Relaxed point defects in Sc2O3 (R-3c)

Each is one defect in a periodic cell, named by the atoms that it adds and removes. Nearby atoms may have rearranged, and its site needn't be the most stable one. Unless it was free, the lattice is the bulk crystal's, which may come from another functional.

One interstitial Ag atom (AgO114Sc76, charge +1), relaxed in r2SCAN:
191
Lattice="0 0 -14.2216 7.999 10.7758 4.7405 13.3316 -1.5394 -4.7405" pbc="T T T"
O 14.405 -0.002 -17.784
Sc 10.678 -0.034 -16.253
O 7.207 -0.155 -15.409
O 12.539 -0.166 -15.388
O 15.189 1.701 -15.413
O 15.21 4.464 -15.403
O 9.907 1.646 -15.269
O 12.269 3.132 -15.274
Sc 7.98 1.531 -14.512
Sc 13.342 1.528 -14.516
Sc 16.001 6.163 -14.539
Sc 16.003 3.08 -13.902
Sc 18.666 7.688 -13.896
Sc 10.666 3.078 -13.706
O 8.773 0.144 -13.022
O 3.46 0.163 -13.039
O 14.136 0.151 -13.034
O 6.393 1.538 -13.031
O 11.751 1.52 -12.989
O 3.451 2.928 -13.039
O 8.776 2.913 -12.986
O 14.149 2.908 -13.025
O 11.469 4.797 -12.989
O 16.798 4.779 -13.036
O 14.417 6.166 -13.039
O 16.8 7.543 -13.034
O 19.462 9.388 -13.032
Sc 5.324 -0.009 -12.173
Sc 10.653 -0.032 -12.186
Sc 7.977 4.641 -12.185
Sc 13.364 4.624 -12.18
Sc 16.004 9.241 -12.172
Sc 2.668 1.545 -11.533
Sc 7.967 1.532 -11.516
Sc 13.354 1.513 -11.52
Sc 5.32 6.16 -11.53
Sc 10.674 6.188 -11.518
Sc 16.006 6.167 -11.529
O 1.592 0.008 -10.669
O 6.912 -0.01 -10.659
O 12.26 -0.026 -10.68
O 4.529 1.377 -10.668
O 9.862 1.359 -10.715
O 15.215 1.372 -10.661
O 7.177 3.249 -10.68
O 12.557 3.239 -10.713
O 4.253 4.612 -10.674
O 9.577 4.633 -10.713
O 14.935 4.622 -10.669
O 7.194 6.006 -10.671
O 12.553 6.011 -10.676
O 17.869 5.993 -10.664
O 9.866 7.871 -10.659
O 15.197 7.862 -10.67
O 12.259 9.241 -10.665
O 17.591 9.222 -10.664
Sc 10.667 3.077 -9.996
Sc 5.324 3.076 -9.804
Sc 16.004 3.075 -9.809
Sc 7.997 7.705 -9.806
Sc 13.333 7.702 -9.8
Sc 18.666 7.688 -9.801
Sc 5.324 -0.007 -9.162
Sc 10.662 -0.02 -9.19
Sc 7.983 4.628 -9.189
Sc 13.344 4.623 -9.184
Sc 10.662 9.242 -9.162
Sc 15.995 9.229 -9.16
O 11.518 1.709 -8.431
O 9.046 3.011 -8.435
O 11.414 4.498 -8.431
O 3.459 -0.163 -8.299
O 8.794 -0.166 -8.314
O 14.14 -0.167 -8.299
O 6.116 1.69 -8.299
O 3.742 3.082 -8.292
O 14.416 3.08 -8.32
O 6.135 4.456 -8.294
O 16.79 4.462 -8.294
O 8.789 6.322 -8.317
O 14.12 6.308 -8.289
O 6.404 7.691 -8.295
O 11.736 7.706 -8.297
O 17.069 7.691 -8.295
O 8.794 9.08 -8.295
O 14.13 9.069 -8.288
O 19.461 9.06 -8.302
Sc 13.362 1.538 -7.458
Sc 10.651 6.178 -7.451
Sc 2.677 1.536 -7.433
Sc 7.974 1.51 -7.445
Sc 5.329 6.152 -7.431
Sc 15.996 6.163 -7.43
Sc 8.003 10.771 -7.427
Sc 10.644 3.065 -7.175
Sc 13.329 -1.528 -6.789
Sc 5.338 3.075 -6.79
Sc 16.004 3.079 -6.798
Sc 7.995 7.699 -6.797
Sc 13.322 7.691 -6.788
Sc 18.668 7.686 -6.789
O 12.601 2.972 -6.06
O 9.608 1.501 -6.021
O 9.797 4.788 -6.047
O 1.874 0.155 -5.926
O 7.199 0.154 -5.929
O 12.52 0.19 -5.93
O 4.267 1.536 -5.927
O 14.935 1.533 -5.933
O 7.223 2.917 -5.928
O 4.543 4.771 -5.924
O 15.21 4.778 -5.919
O 12.24 6.132 -5.925
O 6.923 6.16 -5.922
O 17.587 6.161 -5.922
O 9.868 7.547 -5.932
O 15.188 7.532 -5.921
O 7.202 9.392 -5.927
O 12.528 9.389 -5.928
O 17.863 9.384 -5.93
Sc 5.327 -0.008 -5.065
Sc 10.659 -0.025 -5.059
Sc 7.972 4.634 -5.063
Sc 13.375 4.64 -5.06
Sc 15.991 9.232 -5.066
Sc 10.66 9.252 -5.07
Ag 10.763 3.14 -4.74
Sc 2.674 1.538 -4.421
Sc 7.976 1.531 -4.419
Sc 13.36 1.518 -4.425
Sc 5.321 6.16 -4.414
Sc 10.665 6.2 -4.417
Sc 16.011 6.171 -4.409
Sc 7.998 10.768 -4.414
O 3.743 -0.001 -3.556
O 9.085 0.021 -3.553
O 6.129 1.38 -3.559
O 3.467 3.237 -3.556
O 14.09 3.242 -3.553
O 6.398 4.619 -3.551
O 17.062 4.619 -3.552
O 8.804 5.977 -3.554
O 6.131 7.849 -3.554
O 11.465 7.863 -3.56
O 16.802 7.862 -3.551
O 9.07 9.225 -3.558
O 14.401 9.234 -3.553
O 19.735 9.244 -3.552
O 8.766 3.197 -3.455
O 14.141 6.002 -3.546
O 11.513 1.362 -3.448
O 11.714 4.708 -3.41
Sc 5.328 3.076 -2.686
Sc 15.985 3.084 -2.692
Sc 7.998 7.69 -2.691
Sc 13.334 7.701 -2.682
Sc 18.671 7.697 -2.688
Sc 10.642 3.067 -2.306
Sc 5.335 -0.006 -2.05
Sc 15.997 9.229 -2.053
Sc 7.965 4.623 -2.034
Sc 13.34 4.64 -2.021
Sc 10.66 9.236 -2.05
O 1.865 -0.152 -1.186
O 4.542 1.695 -1.188
O 6.919 3.077 -1.166
O 4.533 4.46 -1.187
O 7.19 6.323 -1.182
O 12.539 6.327 -1.158
O 17.868 6.321 -1.183
O 9.595 7.688 -1.188
O 14.927 7.7 -1.183
O 7.209 9.076 -1.19
O 12.53 9.075 -1.185
O 17.866 9.078 -1.18
O 9.8 4.44 -1.045
Sc 2.68 1.535 -0.328
Sc 5.324 6.161 -0.318
Sc 10.666 6.172 -0.294
Sc 8.004 10.771 -0.32
Sc 5.323 3.083 0.324
Sc 7.993 7.703 0.323
Sc 13.337 7.701 0.329
O 6.114 4.784 1.178
O 9.069 6.182 1.198
O 6.124 7.541 1.186
O 11.463 7.548 1.191
O 8.788 9.396 1.192
O 14.137 9.4 1.185
Sc 10.66 9.248 2.051
O 6.927 9.249 3.558

One interstitial Ag atom (AgO114Sc76, charge +3, atomic moments summing to 1.8 μB), loosely relaxed in r2SCAN:
191
Lattice="0 0 -14.2216 7.999 10.7758 4.7405 13.3316 -1.5394 -4.7405" pbc="T T T"
O 14.405 -0.001 -17.785
Sc 10.649 -0.055 -16.239
O 7.216 -0.155 -15.413
O 12.528 -0.142 -15.416
O 15.192 1.708 -15.414
O 15.214 4.469 -15.404
O 9.915 1.642 -15.261
O 12.286 3.147 -15.262
Sc 7.979 1.528 -14.507
Sc 13.355 1.526 -14.508
Sc 16.012 6.168 -14.529
Sc 16.01 3.077 -13.892
Sc 18.671 7.672 -13.892
Sc 10.667 3.079 -13.665
O 3.455 2.928 -13.05
O 8.769 0.148 -13.023
O 14.132 0.15 -13.04
O 3.46 0.175 -13.046
O 6.397 1.542 -13.039
O 11.752 1.521 -12.984
O 8.775 2.917 -12.983
O 14.155 2.901 -13.023
O 11.472 4.798 -12.983
O 16.801 4.778 -13.031
O 14.422 6.166 -13.043
O 16.81 7.54 -13.027
O 19.47 9.427 -13.045
Sc 5.324 -0.003 -12.181
Sc 10.65 -0.036 -12.191
Sc 13.372 4.621 -12.187
Sc 7.976 4.65 -12.189
Sc 15.992 9.228 -12.172
Sc 2.67 1.549 -11.532
Sc 7.961 1.535 -11.512
Sc 13.356 1.507 -11.514
Sc 5.325 6.164 -11.522
Sc 10.682 6.193 -11.512
Sc 16.008 6.161 -11.522
O 1.588 0.008 -10.671
O 6.909 -0.009 -10.659
O 12.257 -0.031 -10.68
O 4.53 1.379 -10.672
O 9.861 1.359 -10.719
O 15.218 1.368 -10.658
O 12.558 3.24 -10.719
O 7.178 3.256 -10.679
O 4.253 4.618 -10.671
O 9.579 4.636 -10.718
O 14.935 4.617 -10.662
O 7.199 6.007 -10.664
O 12.564 6.011 -10.678
O 17.871 5.984 -10.657
O 9.87 7.876 -10.658
O 15.205 7.863 -10.67
O 12.262 9.243 -10.67
O 17.595 9.221 -10.665
Sc 10.666 3.078 -10.038
Sc 5.323 3.079 -9.812
Sc 16.004 3.068 -9.806
Sc 8.005 7.706 -9.806
Sc 13.339 7.706 -9.809
Sc 18.667 7.679 -9.792
Sc 5.318 -0.012 -9.172
Sc 10.666 -0.026 -9.196
Sc 7.977 4.63 -9.194
Sc 13.355 4.631 -9.194
Sc 15.993 9.23 -9.151
Sc 10.664 9.254 -9.172
O 11.535 1.709 -8.443
O 9.045 3.01 -8.442
O 11.417 4.516 -8.441
O 3.452 -0.171 -8.305
O 14.145 -0.166 -8.297
O 8.807 -0.145 -8.288
O 6.117 1.687 -8.299
O 3.746 3.077 -8.292
O 14.387 3.08 -8.288
O 6.139 4.448 -8.289
O 16.785 4.459 -8.291
O 8.803 6.299 -8.288
O 14.115 6.314 -8.288
O 6.411 7.689 -8.292
O 11.735 7.713 -8.298
O 17.069 7.692 -8.291
O 8.802 9.071 -8.287
O 14.126 9.072 -8.291
O 19.46 9.057 -8.305
Sc 7.942 1.527 -7.466
Sc 13.372 1.496 -7.466
Sc 10.683 6.213 -7.465
Sc 2.674 1.531 -7.439
Sc 5.33 6.146 -7.432
Sc 15.991 6.167 -7.431
Sc 8.013 10.772 -7.423
Sc 10.666 3.077 -7.254
Sc 5.32 3.078 -6.791
Sc 16.008 3.091 -6.8
Sc 7.985 7.7 -6.801
Sc 13.337 7.707 -6.79
Sc 18.662 7.688 -6.782
O 9.675 1.583 -5.959
O 12.456 2.97 -5.958
O 9.863 4.683 -5.959
O 1.874 0.154 -5.93
O 7.232 0.168 -5.919
O 12.529 0.186 -5.93
O 4.269 1.527 -5.934
O 14.903 1.564 -5.918
O 7.228 2.91 -5.931
O 4.545 4.768 -5.912
O 15.202 4.779 -5.918
O 12.237 6.139 -5.93
O 6.925 6.159 -5.918
O 17.576 6.165 -5.915
O 9.858 7.507 -5.918
O 15.188 7.535 -5.911
O 7.197 9.401 -5.937
O 12.519 9.394 -5.935
O 17.861 9.389 -5.924
Sc 10.679 -0.08 -5.066
Sc 5.313 -0.02 -5.07
Sc 7.92 4.646 -5.064
Sc 13.393 4.67 -5.064
Sc 15.987 9.237 -5.065
Sc 10.658 9.261 -5.071
Ag 10.664 3.079 -4.741
Sc 2.684 1.532 -4.431
Sc 7.936 1.487 -4.418
Sc 13.407 1.511 -4.418
Sc 5.306 6.166 -4.41
Sc 10.649 6.238 -4.418
Sc 16.014 6.177 -4.409
Sc 7.993 10.767 -4.417
O 3.754 -0.005 -3.563
O 9.093 0.019 -3.552
O 6.128 1.381 -3.563
O 14.101 3.247 -3.552
O 6.427 4.595 -3.563
O 8.799 5.972 -3.551
O 14.095 5.991 -3.562
O 11.462 7.857 -3.562
O 9.068 9.225 -3.569
O 11.466 1.474 -3.524
O 3.456 3.236 -3.546
O 8.874 3.188 -3.523
O 11.654 4.575 -3.523
O 17.061 4.63 -3.546
O 6.123 7.843 -3.547
O 16.797 7.865 -3.55
O 14.405 9.243 -3.545
O 19.74 9.248 -3.548
Sc 5.322 3.07 -2.68
Sc 16.008 3.078 -2.691
Sc 7.992 7.709 -2.69
Sc 13.326 7.711 -2.679
Sc 18.674 7.699 -2.69
Sc 10.666 3.079 -2.229
Sc 16 9.222 -2.059
Sc 5.34 -0.006 -2.049
Sc 13.388 4.63 -2.016
Sc 7.959 4.663 -2.016
Sc 10.654 9.233 -2.048
O 1.875 -0.145 -1.193
O 4.545 1.701 -1.19
O 6.945 3.078 -1.193
O 4.543 4.462 -1.194
O 7.185 6.324 -1.182
O 12.524 6.301 -1.192
O 17.878 6.327 -1.175
O 9.589 7.684 -1.191
O 14.922 7.689 -1.194
O 7.205 9.071 -1.189
O 12.529 9.067 -1.188
O 17.866 9.076 -1.177
O 9.797 4.448 -1.039
Sc 2.692 1.534 -0.33
Sc 5.315 6.167 -0.308
Sc 10.666 6.183 -0.285
Sc 8.004 10.765 -0.329
Sc 5.328 3.09 0.325
Sc 7.995 7.707 0.331
Sc 13.343 7.696 0.327
O 6.113 4.79 1.178
O 9.075 6.187 1.199
O 6.125 7.543 1.191
O 11.469 7.544 1.185
O 8.793 9.401 1.191
O 14.14 9.399 1.173
Sc 10.667 9.246 2.043
Sc 8.004 10.765 2.691
O 6.929 9.248 3.569

One interstitial Ag atom (AgO114Sc76, atomic moments summing to 0.9 μB), relaxed in r2SCAN:
191
Lattice="0 0 -14.2216 7.999 10.7758 4.7405 13.3316 -1.5394 -4.7405" pbc="T T T"
O 14.418 0.019 -17.773
Sc 15.996 3.076 -16.513
Sc 10.668 -0.003 -16.273
O 7.198 -0.152 -15.407
O 12.535 -0.159 -15.407
O 9.873 1.696 -15.409
O 12.248 3.076 -15.384
O 15.233 1.63 -15.266
O 15.128 4.464 -15.265
Sc 8.012 1.536 -14.547
Sc 13.319 1.531 -14.513
Sc 15.999 6.171 -14.514
Sc 10.663 3.08 -13.894
Sc 18.668 7.699 -13.895
Sc 15.999 3.077 -13.737
O 3.463 0.142 -13.031
O 14.102 0.139 -13.02
O 8.796 0.162 -13.037
O 6.409 1.536 -13.041
O 11.722 1.531 -13.03
O 8.79 2.925 -13.037
O 14.097 2.911 -12.989
O 11.449 4.784 -13.042
O 16.805 4.808 -12.991
O 14.402 6.188 -13.021
O 16.797 7.556 -13.03
O 19.468 9.399 -13.037
O 3.533 2.884 -12.928
Sc 0.005 0.007 -12.171
Sc 5.334 0 -12.165
Sc 10.659 -0.011 -12.17
Sc 7.992 4.62 -12.17
Sc 13.318 4.637 -12.184
Sc 15.993 9.248 -12.171
Sc 2.68 1.515 -11.51
Sc 8.003 1.544 -11.532
Sc 13.306 1.535 -11.517
Sc 5.345 6.176 -11.51
Sc 10.655 6.159 -11.53
Sc 16.009 6.181 -11.518
O 1.592 -0.018 -10.665
O 6.928 0.006 -10.667
O 12.245 -0.008 -10.658
O 15.191 1.347 -10.71
O 9.863 1.375 -10.664
O 7.203 3.237 -10.667
O 12.507 3.25 -10.68
O 9.592 4.611 -10.673
O 14.905 4.643 -10.711
O 7.219 6.006 -10.666
O 12.522 6.009 -10.672
O 17.894 6.015 -10.682
O 9.87 7.858 -10.665
O 15.202 7.872 -10.659
O 12.26 9.244 -10.664
O 17.592 9.245 -10.665
O 4.544 1.37 -10.643
O 4.301 4.676 -10.525
Sc 15.998 3.077 -9.966
Sc 5.347 3.069 -9.773
Sc 10.659 3.074 -9.799
Sc 8.003 7.703 -9.8
Sc 13.333 7.701 -9.807
Sc 18.665 7.706 -9.802
Sc 5.332 -0.006 -9.153
Sc 10.662 -0.008 -9.158
Sc 8.008 4.621 -9.162
Sc 13.32 4.625 -9.189
Sc 10.668 9.224 -9.156
Sc 15.995 9.244 -9.161
O 14.366 3.017 -8.436
O 16.764 4.523 -8.435
O 3.463 -0.176 -8.302
O 8.795 -0.162 -8.295
O 14.125 -0.17 -8.317
O 6.145 1.686 -8.29
O 11.447 1.69 -8.295
O 9.074 3.085 -8.289
O 6.159 4.444 -8.281
O 11.464 4.458 -8.294
O 8.803 6.321 -8.298
O 14.122 6.324 -8.318
O 6.419 7.703 -8.303
O 11.738 7.691 -8.294
O 17.073 7.714 -8.297
O 8.8 9.085 -8.296
O 14.127 9.082 -8.294
O 19.466 9.071 -8.289
O 3.761 3.051 -8.25
Sc 15.986 6.179 -7.451
Sc 2.656 1.514 -7.442
Sc 8.012 1.537 -7.43
Sc 13.319 1.518 -7.45
Sc 5.358 6.158 -7.444
Sc 10.665 6.153 -7.431
Sc 15.999 3.079 -7.185
Sc 5.347 3.056 -6.779
Sc 10.674 3.077 -6.791
Sc 8.007 7.707 -6.793
Sc 13.332 7.698 -6.797
Sc 18.659 7.691 -6.791
O 14.93 1.465 -6.032
O 4.569 4.782 -5.971
O 15.131 4.812 -6.034
O 1.868 0.139 -5.93
O 7.209 0.155 -5.924
O 12.519 0.151 -5.929
O 4.263 1.506 -5.94
O 9.601 1.539 -5.925
O 7.216 2.911 -5.92
O 12.558 2.918 -5.928
O 9.875 4.773 -5.925
O 17.578 6.139 -5.929
O 6.943 6.165 -5.932
O 12.256 6.162 -5.921
O 9.87 7.536 -5.926
O 15.203 7.556 -5.931
O 7.197 9.4 -5.933
O 12.538 9.39 -5.927
O 17.864 9.388 -5.925
Sc 5.34 -0.007 -5.059
Sc 10.655 -0.009 -5.064
Sc 8.002 4.615 -5.069
Sc 13.307 4.636 -5.058
Sc 10.67 9.229 -5.062
Sc 15.997 9.25 -5.065
Sc 21.327 9.233 -5.067
Ag 16.001 3.083 -4.739
Sc 2.666 1.523 -4.447
Sc 8.006 1.54 -4.42
Sc 13.305 1.527 -4.422
Sc 5.346 6.164 -4.45
Sc 10.651 6.163 -4.416
Sc 16 6.189 -4.422
Sc 7.999 10.765 -4.421
O 3.535 3.232 -3.694
O 3.739 0 -3.554
O 9.073 0.001 -3.555
O 6.144 1.369 -3.556
O 11.457 1.38 -3.559
O 8.801 3.238 -3.555
O 6.417 4.619 -3.579
O 11.722 4.629 -3.55
O 8.79 6.002 -3.555
O 14.139 5.977 -3.55
O 11.466 7.849 -3.555
O 6.128 7.855 -3.555
O 16.796 7.861 -3.559
O 9.072 9.227 -3.557
O 14.403 9.227 -3.556
O 19.734 9.229 -3.553
O 14.063 3.195 -3.447
O 17.067 4.698 -3.447
Sc 5.359 3.078 -2.711
Sc 10.664 3.08 -2.685
Sc 7.995 7.7 -2.689
Sc 13.333 7.688 -2.688
Sc 18.664 7.696 -2.683
Sc 0 -0.001 -2.055
Sc 7.999 4.619 -2.057
Sc 10.67 9.223 -2.05
Sc 5.33 0.008 -2.05
Sc 13.306 4.617 -2.029
Sc 15.993 9.234 -2.05
O 4.601 4.503 -1.295
O 1.868 -0.163 -1.18
O 4.526 1.721 -1.19
O 6.941 3.069 -1.191
O 9.862 4.459 -1.186
O 7.206 6.317 -1.18
O 12.52 6.326 -1.183
O 17.872 6.326 -1.161
O 9.59 7.696 -1.184
O 14.925 7.695 -1.185
O 7.194 9.073 -1.183
O 12.541 9.077 -1.19
O 17.862 9.074 -1.185
Sc 2.664 1.511 -0.318
Sc 5.359 6.171 -0.317
Sc 10.657 6.156 -0.32
Sc 5.357 3.062 0.319
Sc 8.009 7.705 0.327
Sc 13.324 7.7 0.321
O 6.106 4.779 1.189
O 9.064 6.157 1.186
O 6.146 7.545 1.191
O 11.455 7.541 1.185
O 8.801 9.397 1.188
O 14.122 9.393 1.193
Sc 10.67 9.236 2.053
O 6.93 9.242 3.555

One interstitial Ag atom (AgO114Sc76, charge +2, atomic moments summing to 0.9 μB), relaxed in r2SCAN:
191
Lattice="0 0 -14.2216 7.999 10.7758 4.7405 13.3316 -1.5394 -4.7405" pbc="T T T"
O 14.397 0.004 -17.789
Sc 10.651 -0.027 -16.266
O 7.217 -0.149 -15.415
O 12.527 -0.137 -15.422
O 15.191 1.707 -15.412
O 15.224 4.47 -15.403
O 9.919 1.666 -15.284
O 12.283 3.151 -15.263
Sc 7.99 1.536 -14.519
Sc 13.349 1.534 -14.515
Sc 16.011 6.168 -14.533
Sc 16.009 3.083 -13.897
Sc 18.674 7.686 -13.89
Sc 10.667 3.08 -13.689
O 19.47 9.434 -13.053
O 3.455 0.169 -13.046
O 8.772 0.152 -13.031
O 14.131 0.153 -13.043
O 6.398 1.537 -13.041
O 11.75 1.525 -12.99
O 3.452 2.926 -13.048
O 8.777 2.918 -12.989
O 14.153 2.904 -13.023
O 11.471 4.797 -12.984
O 16.805 4.781 -13.03
O 14.424 6.167 -13.035
O 16.812 7.545 -13.026
Sc 0.005 0 -12.172
Sc 5.321 -0.004 -12.18
Sc 10.651 -0.03 -12.194
Sc 7.983 4.648 -12.186
Sc 13.368 4.62 -12.181
Sc 15.997 9.238 -12.176
Sc 2.664 1.548 -11.534
Sc 7.964 1.538 -11.518
Sc 13.349 1.509 -11.518
Sc 5.324 6.16 -11.522
Sc 10.681 6.187 -11.511
Sc 16.01 6.164 -11.523
O 1.586 0.004 -10.675
O 6.906 -0.009 -10.667
O 12.255 -0.034 -10.683
O 4.525 1.376 -10.674
O 9.862 1.361 -10.718
O 15.212 1.371 -10.661
O 12.555 3.239 -10.713
O 7.178 3.253 -10.68
O 4.256 4.614 -10.672
O 9.581 4.632 -10.712
O 14.933 4.622 -10.66
O 7.2 6.004 -10.661
O 12.559 6.007 -10.67
O 17.875 5.989 -10.659
O 9.868 7.872 -10.654
O 15.204 7.865 -10.67
O 12.262 9.244 -10.663
O 17.6 9.239 -10.672
Sc 10.665 3.078 -10.013
Sc 5.323 3.073 -9.808
Sc 16.002 3.071 -9.807
Sc 8.002 7.703 -9.799
Sc 13.337 7.702 -9.802
Sc 18.667 7.692 -9.802
Sc 5.317 -0.012 -9.169
Sc 10.66 -0.029 -9.198
Sc 7.983 4.623 -9.188
Sc 13.343 4.623 -9.182
Sc 10.662 9.243 -9.163
Sc 15.993 9.234 -9.159
O 11.537 1.699 -8.444
O 9.047 3.006 -8.44
O 11.413 4.491 -8.418
O 3.448 -0.168 -8.309
O 8.788 -0.168 -8.327
O 14.141 -0.166 -8.296
O 6.105 1.686 -8.301
O 3.742 3.081 -8.292
O 14.399 3.077 -8.3
O 6.14 4.45 -8.292
O 16.787 4.46 -8.29
O 8.803 6.295 -8.282
O 14.112 6.308 -8.287
O 6.412 7.693 -8.29
O 11.729 7.696 -8.29
O 17.067 7.692 -8.299
O 8.8 9.071 -8.284
O 14.125 9.069 -8.291
O 19.461 9.062 -8.31
Sc 7.96 1.503 -7.467
Sc 13.37 1.513 -7.458
Sc 2.675 1.535 -7.441
Sc 5.335 6.147 -7.43
Sc 10.679 6.184 -7.439
Sc 15.988 6.166 -7.428
Sc 10.653 3.026 -7.215
Sc 5.331 3.075 -6.793
Sc 16.005 3.091 -6.795
Sc 7.993 7.697 -6.793
Sc 13.33 7.697 -6.786
Sc 18.664 7.685 -6.79
O 9.609 1.471 -6.066
O 12.507 2.965 -5.989
O 1.873 0.156 -5.93
O 7.196 0.153 -5.933
O 12.523 0.186 -5.937
O 4.265 1.534 -5.931
O 14.915 1.553 -5.922
O 7.231 2.918 -5.935
O 9.87 4.677 -5.944
O 4.546 4.771 -5.916
O 15.192 4.776 -5.912
O 12.241 6.136 -5.916
O 6.932 6.154 -5.915
O 17.58 6.16 -5.922
O 9.858 7.5 -5.911
O 15.186 7.529 -5.918
O 7.197 9.402 -5.94
O 12.517 9.389 -5.935
O 17.862 9.386 -5.935
Sc 5.316 -0.014 -5.071
Sc 10.654 -0.05 -5.098
Sc 10.653 9.247 -5.074
Sc 15.986 9.234 -5.073
Sc 7.939 4.636 -5.05
Sc 13.372 4.655 -5.039
Ag 10.663 3.08 -4.741
Sc 2.678 1.537 -4.427
Sc 7.956 1.504 -4.443
Sc 13.387 1.522 -4.433
Sc 5.31 6.166 -4.41
Sc 10.673 6.208 -4.384
Sc 16.011 6.172 -4.409
Sc 7.995 10.77 -4.425
O 3.748 0.001 -3.558
O 9.087 0.022 -3.566
O 6.136 1.384 -3.57
O 6.414 4.608 -3.559
O 6.13 7.849 -3.556
O 11.464 7.865 -3.558
O 16.798 7.86 -3.554
O 9.066 9.226 -3.57
O 14.398 9.233 -3.553
O 19.735 9.246 -3.55
O 11.457 1.481 -3.539
O 3.46 3.238 -3.549
O 8.821 3.193 -3.492
O 14.098 3.239 -3.548
O 17.064 4.624 -3.549
O 8.805 5.972 -3.546
O 14.131 6.005 -3.548
O 11.719 4.687 -3.415
Sc 5.324 3.069 -2.687
Sc 15.998 3.081 -2.69
Sc 7.997 7.701 -2.692
Sc 13.33 7.708 -2.675
Sc 18.669 7.697 -2.688
Sc 10.675 3.131 -2.266
Sc 5.342 -0.004 -2.052
Sc 10.657 9.236 -2.051
Sc 15.996 9.225 -2.063
Sc 7.959 4.647 -2.024
Sc 13.369 4.653 -2.016
O 1.868 -0.15 -1.186
O 4.542 1.7 -1.192
O 6.932 3.081 -1.182
O 4.538 4.462 -1.192
O 7.187 6.325 -1.185
O 12.542 6.325 -1.155
O 17.88 6.324 -1.172
O 9.594 7.686 -1.19
O 14.929 7.701 -1.185
O 7.205 9.074 -1.191
O 12.527 9.073 -1.184
O 17.862 9.068 -1.182
O 9.793 4.458 -1.037
Sc 2.686 1.533 -0.33
Sc 5.319 6.163 -0.312
Sc 10.671 6.186 -0.284
Sc 8.005 10.768 -0.326
Sc 5.329 3.087 0.324
Sc 7.993 7.705 0.327
Sc 13.343 7.699 0.333
O 6.118 4.787 1.18
O 9.076 6.19 1.201
O 6.125 7.541 1.19
O 11.467 7.547 1.195
O 8.792 9.399 1.191
O 14.14 9.405 1.179
Sc 10.664 9.25 2.05
Sc 7.998 10.772 2.692
O 6.93 9.247 3.569

One interstitial Cl atom (ClO48Sc32, charge +1), loosely relaxed in r2SCAN:
81
Lattice="-5.3327 -9.2364 0 -10.6653 0 0 -5.3327 -3.0788 -9.4811" pbc="T T T"
Sc -10.621 -9.242 -9.171
Sc -13.338 -4.588 -9.212
Sc -7.987 -4.638 -9.194
Sc -16.018 -9.283 -9.037
O -12.345 -6.319 -8.477
O -12.594 -9.245 -8.448
O -14.994 -7.54 -8.448
O -15.196 -4.793 -8.392
O -9.564 -10.771 -8.344
O -17.899 -9.431 -8.27
O -9.856 -7.53 -8.311
O -6.883 -6.151 -8.338
O -9.888 -4.795 -8.329
O -12.532 -2.932 -8.308
O -7.206 -2.937 -8.277
O -14.896 -10.811 -8.225
Sc -7.968 -7.694 -7.488
Sc -10.682 -3.098 -7.459
Sc -5.274 -3.074 -7.518
Sc -13.27 -7.706 -7.204
Sc -15.918 -6.169 -6.912
Sc -18.665 -10.756 -6.794
Sc -13.33 -10.803 -6.761
Sc -10.602 -6.158 -6.812
O -11.373 -10.856 -6.091
O -17.019 -7.713 -6.058
O -5.936 -4.455 -6.061
O -16.79 -10.893 -5.958
O -8.762 -6.27 -5.998
O -14.343 -3.096 -5.982
O -9.098 -3.104 -5.958
O -14.088 -9.098 -5.884
O -8.797 -9.034 -5.949
O -11.698 -7.644 -5.877
O -14.122 -6.333 -5.898
O -11.446 -4.48 -5.942
Sc -7.766 -4.533 -5.374
Sc -16.002 -9.183 -5.07
Sc -10.663 -9.233 -5.067
Sc -13.311 -4.63 -5.059
Sc -8.034 -7.695 -4.483
Sc -10.725 -2.974 -4.484
Sc -5.234 -3.046 -4.491
Sc -13.332 -7.712 -4.299
O -7.139 -3.02 -3.976
O -6.992 -6.017 -3.877
O -12.248 -9.253 -3.55
O -6.925 -9.202 -3.603
O -4.25 -4.603 -3.563
O -12.577 -3.203 -3.601
O -4.502 -1.357 -3.596
O -9.859 -1.349 -3.584
O -9.867 -7.86 -3.536
O -15.21 -7.83 -3.55
O -12.544 -6.015 -3.506
Cl -8.658 -5.057 -3.237
O -10.208 -4.272 -2.983
Sc -7.964 -1.666 -2.77
Sc -5.354 -6.107 -2.699
Sc -2.648 -1.505 -2.726
Sc -10.75 -6.254 -2.538
Sc -10.673 -9.29 -2.068
Sc -15.956 -9.207 -2.071
Sc -13.346 -4.618 -2.054
O -14.107 -9.387 -1.209
O -8.809 -9.434 -1.184
O -6.162 -7.526 -1.205
O -14.418 -6.159 -1.194
O -6.095 -4.769 -1.188
O -8.781 -2.899 -1.175
O -3.429 -2.907 -1.2
O -6.397 -1.597 -1.243
O -11.738 -1.512 -1.222
O -11.45 -7.614 -1.132
O -9.158 -6.263 -0.996
O -11.627 -4.886 -0.982
Sc -7.997 -4.645 -0.568
Sc -10.714 -3.097 -0.466
Sc -5.274 -3.066 -0.364
Sc -8.004 -7.789 -0.306
Sc -13.333 -7.696 -0.335
